Relaxed structures: Al0.1875Ga0.8125P0.5625Sb0.4375/InAs on In0.625Ga0.375As(001)

Each layer is strained to the substrate's lattice, and an alloy is one quasirandom cell.

Bulk Al0.1875Ga0.8125P0.5625Sb0.4375, strained in its (001) plane (3 Al, 13 Ga, 9 P and 7 Sb atoms), relaxed in r2SCAN+rVV10:
32
Lattice="8.3764 0 0 0 8.3764 0 0 0 11.091" pbc="T T T"
Al 8.245 0.007 0.529
Ga 4.338 0.18 0.66
Ga 8.355 4.165 0.687
Ga 4.203 4.052 0.804
Sb 2.073 0.032 2.01
P 6.335 0.053 1.994
P 2.055 4.124 1.982
P 6.318 4.152 1.999
Ga 6.295 6.255 3.211
Ga 2.096 6.09 3.301
Ga 6.422 2.146 3.352
Ga 1.941 2.259 3.452
Sb 4.198 2.151 4.828
P 8.352 2.201 4.798
Sb 4.212 6.188 4.816
Sb 8.363 6.231 4.814
Al 0.005 0.2 6.064
Ga 4.174 8.354 6.245
Ga 8.35 4.053 6.348
Ga 4.212 4.164 6.506
Sb 2.036 0.032 7.718
Sb 6.33 0.031 7.697
P 2.046 4.137 7.723
P 6.331 4.132 7.711
Ga 6.446 6.106 9.024
Ga 1.922 6.129 9.062
Al 2.083 2.24 9.204
Ga 6.293 2.248 9.159
P 4.219 2.178 10.435
P 8.35 2.152 10.442
Sb 4.208 6.243 10.429
P 8.346 6.207 10.45

A superlattice of the two layers (4 Al, 24 As, 20 Ga, 24 In, 13 P and 11 Sb atoms), relaxed in r2SCAN:
96
Lattice="8.3764 0 0 0 8.3764 0 0 0 35.4346" pbc="T T T"
Al 8.225 8.372 0.619
Ga 4.334 0.039 0.688
Ga 4.206 4.152 0.719
Ga 8.358 4.181 0.681
Sb 2.076 0.01 2.044
P 6.311 0.022 2.044
P 2.071 4.15 1.953
P 6.304 4.167 1.972
Ga 6.295 6.236 3.237
Ga 6.391 2.151 3.339
Ga 2.09 6.077 3.324
Ga 1.969 2.269 3.424
Sb 4.195 2.16 4.836
P 8.355 2.207 4.757
Sb 4.209 6.182 4.83
Sb 8.362 6.224 4.83
Al 0.004 0.212 6.046
Ga 4.172 8.357 6.243
Ga 8.35 4.042 6.336
Ga 4.211 4.166 6.511
Sb 2.031 0.037 7.708
Sb 6.333 0.032 7.687
P 2.044 4.131 7.71
P 6.332 4.13 7.698
Ga 1.919 6.122 9.04
Ga 6.445 6.099 9.014
Ga 6.293 2.253 9.144
Al 2.082 2.246 9.193
P 4.217 2.188 10.417
P 8.35 2.162 10.421
Sb 4.203 6.234 10.415
P 8.348 6.199 10.429
Al 8.246 0.008 11.569
Ga 4.335 0.185 11.714
Ga 8.357 4.166 11.776
Ga 4.201 4.048 11.9
Sb 2.066 0.032 13.043
P 6.34 0.054 13.019
P 2.047 4.118 13.093
P 6.325 4.149 13.098
Ga 6.289 6.294 14.261
Ga 6.439 2.102 14.422
Ga 2.103 6.12 14.368
Ga 1.921 2.213 14.538
Sb 8.356 6.273 15.848
Sb 4.208 2.116 15.853
P 8.341 2.125 15.887
Sb 4.224 6.256 15.859
In 0.003 0.128 17.483
In 8.333 4.084 17.525
In 4.181 0.009 17.615
In 4.237 4.175 17.664
As 2.055 0.029 19.119
As 6.318 0.025 19.114
As 2.059 4.172 19.107
As 6.327 4.169 19.194
In 2.092 2.105 20.709
In 6.288 2.074 20.737
In 2.06 6.284 20.662
In 6.32 6.307 20.689
As 4.183 6.29 22.211
As 0.009 2.092 22.286
As 4.183 2.093 22.274
As 0.009 6.29 22.28
In 0.005 0.002 23.845
In 0.001 4.192 23.837
In 4.191 4.208 23.809
In 4.187 8.362 23.816
As 2.103 4.194 25.387
As 6.277 4.194 25.39
As 2.104 8.374 25.39
As 6.276 8.375 25.393
In 2.098 2.094 26.946
In 6.281 2.097 26.957
In 2.098 6.286 26.95
In 6.282 6.283 26.961
As 0.008 2.092 28.52
As 4.183 2.09 28.517
As 0.009 6.288 28.513
As 4.183 6.287 28.517
In 4.187 0 30.087
In 0.028 4.195 30.074
In 4.165 4.188 30.069
In 0.003 8.372 30.091
As 6.28 4.199 31.585
As 6.279 8.366 31.649
As 2.101 4.197 31.677
As 2.098 8.366 31.662
In 2.093 2.084 33.223
In 6.288 2.128 33.151
In 6.26 6.247 33.189
In 2.113 6.291 33.258
As 4.225 2.105 34.757
As 8.345 2.102 34.76
As 4.221 6.273 34.835
As 8.343 6.263 34.767
